Relaxed surfaces of HoAl3 (P63/mmc)

Miller indices refer to the conventional cell with roughly a = 6.2 Å, c = 4.6 Å. A slab's termination, or an adsorbate's site, needn't be the most stable one. Unless it was free, the lattice is the bulk crystal's, which may come from another functional.

A (0001) slab (18 Al and 6 Ho atoms), relaxed in r2SCAN:
24
Lattice="6.2184 0 0 -3.1092 5.3853 0 0 0 26.8128" pbc="T T F"
Al 1.422 0.821 7.579
Al 4.796 0.821 7.579
Al 3.109 3.743 7.579
Ho 0 3.59 7.717
Al 0 1.57 9.925
Al -1.749 4.6 9.925
Al 1.749 4.6 9.925
Ho 3.109 1.795 9.974
Al 1.36 0.785 12.246
Al 4.859 0.785 12.246
Ho 0 3.59 12.223
Al 3.109 3.815 12.246
Al 0 1.57 14.567
Ho 3.109 1.795 14.59
Al -1.75 4.6 14.567
Al 1.75 4.6 14.567
Ho 0 3.59 16.839
Al 1.36 0.785 16.888
Al 4.858 0.785 16.888
Al 3.109 3.815 16.888
Ho 3.109 1.795 19.095
Al 0 1.642 19.234
Al -1.687 4.564 19.234
Al 1.687 4.564 19.234

A (10-10) slab (18 Al and 6 Ho atoms), relaxed in r2SCAN:
24
Lattice="4.5891 0 0 0 6.2184 0 0 0 29.7007" pbc="T T F"
Ho 1.147 3.109 7.81
Al 1.147 0 7.869
Al 3.442 1.365 8.629
Al 3.442 4.853 8.629
Al 1.147 1.377 10.273
Al 1.147 4.842 10.273
Al 3.442 0 11.021
Ho 3.442 3.109 11.292
Ho 1.147 0 13.046
Al 1.147 3.109 13.259
Al 3.442 1.727 14.054
Al 3.442 4.491 14.054
Al 1.147 1.727 15.647
Al 1.147 4.491 15.647
Al 3.442 3.109 16.441
Ho 3.442 0 16.655
Ho 1.147 3.109 18.409
Al 1.147 0 18.68
Al 3.442 1.377 19.428
Al 3.442 4.842 19.428
Al 1.147 1.365 21.072
Al 1.147 4.853 21.072
Al 3.442 0 21.832
Ho 3.442 3.109 21.891

A (20-21) slab (30 Al and 10 Ho atoms), relaxed in r2SCAN:
40
Lattice="6.2184 0 0 3.1092 10.6415 0 0 0 25.3888" pbc="T T F"
Al 3.109 1.116 7.582
Ho 6.218 0.749 7.868
Al 4.6 6.059 7.967
Al 7.837 6.059 7.967
Al 1.652 3.3 8.207
Al 4.566 3.3 8.207
Ho 6.218 8.64 8.23
Al 3.109 8.347 8.263
Al 3.109 4.845 10.033
Al 4.484 10.049 10.227
Al 7.953 10.049 10.227
Ho 6.218 4.792 10.304
Al 4.49 7.265 10.44
Al 7.946 7.265 10.44
Ho 3.109 1.883 10.648
Al 6.218 1.801 10.695
Al 3.109 8.818 12.252
Ho 6.218 8.737 12.473
Al 1.375 3.38 12.62
Al 4.843 3.38 12.62
Al 1.375 0.578 12.769
Al 4.843 0.578 12.769
Ho 3.109 5.863 12.915
Al 6.218 5.782 13.136
Ho 3.109 2.075 14.741
Al 6.218 2.157 14.693
Al 4.837 7.335 14.948
Al 7.599 7.335 14.948
Ho 3.109 9.808 15.084
Al 1.374 4.55 15.162
Al 4.844 4.55 15.162
Al 6.218 9.754 15.356
Al 6.218 6.253 17.125
Al 1.652 0.658 17.182
Al 4.566 0.658 17.182
Ho 3.109 5.96 17.159
Al 4.728 8.541 17.421
Al 7.709 8.541 17.421
Ho 6.218 3.209 17.521
Al 3.109 2.842 17.807

A (10-11) slab (18 Al and 6 Ho atoms), relaxed in r2SCAN:
24
Lattice="6.2184 0 0 3.1092 7.0754 0 0 0 25.0966" pbc="T T F"
Al 4.547 6.863 7.804
Al 7.89 6.863 7.804
Al 6.218 1.838 8.772
Ho 3.109 2.041 8.836
Al 3.109 5.052 9.145
Ho 6.218 4.837 9.359
Al 1.396 0.044 10.482
Al 4.822 0.044 10.482
Al 1.348 2.781 11.167
Al 4.87 2.781 11.167
Ho 3.109 5.015 12.248
Al 6.218 4.982 12.379
Al 6.218 0.971 12.717
Ho 3.109 0.938 12.848
Al 4.87 3.172 13.929
Al 7.567 3.172 13.929
Al 4.822 5.909 14.615
Al 7.615 5.909 14.615
Ho 6.218 1.116 15.738
Al 3.109 0.901 15.951
Ho 3.109 3.912 16.26
Al 6.218 4.115 16.325
Al 4.781 6.165 17.293
Al 7.656 6.165 17.293

A (30-31) slab (42 Al and 14 Ho atoms), relaxed in r2SCAN:
56
Lattice="6.2184 0 0 3.1092 14.7831 0 0 0 26.2063" pbc="T T F"
Ho 6.219 12.104 7.816
Al 4.523 9.681 7.854
Al 7.916 9.682 7.853
Al 3.11 12.028 7.855
Al 3.112 4.761 8.191
Ho 6.221 4.466 8.512
Al 1.668 7.013 8.485
Al 4.554 7.012 8.485
Ho 3.11 1.787 9.267
Al 6.218 1.586 9.408
Al 4.499 13.979 9.37
Al 7.937 13.98 9.369
Al 3.11 8.816 10.092
Al 4.493 11.258 10.15
Al 7.946 11.258 10.149
Ho 6.219 8.798 10.289
Al 1.38 3.491 11.052
Al 4.838 3.491 11.052
Ho 3.109 5.988 11.108
Al 6.218 5.922 11.156
Al 3.109 13.127 11.591
Al 1.379 0.777 11.664
Al 4.84 0.778 11.663
Ho 6.219 13.062 11.927
Al 4.841 7.781 12.804
Al 7.595 7.782 12.805
Ho 3.11 10.286 12.762
Al 6.218 10.221 12.949
Al 6.218 2.601 13.257
Ho 3.109 2.535 13.445
Al 1.377 5.04 13.403
Al 4.841 5.04 13.402
Ho 3.109 14.543 14.279
Al 4.84 12.044 14.542
Al 7.597 12.043 14.543
Al 6.218 14.477 14.615
Al 6.219 6.899 15.05
Ho 3.11 6.833 15.099
Al 4.839 9.331 15.154
Al 7.598 9.33 15.155
Ho 6.217 4.023 15.917
Al 1.725 1.564 16.057
Al 4.491 1.564 16.057
Al 3.108 4.005 16.115
Al 6.219 11.236 16.798
Al 4.828 13.626 16.837
Al 7.608 13.625 16.837
Ho 3.109 11.035 16.939
Al 1.664 5.809 17.721
Al 4.55 5.808 17.722
Ho 6.216 8.356 17.694
Al 3.106 8.06 18.015
Ho 6.218 0.717 18.391
Al 3.109 0.793 18.351
Al 1.696 3.14 18.352
Al 4.521 3.14 18.353
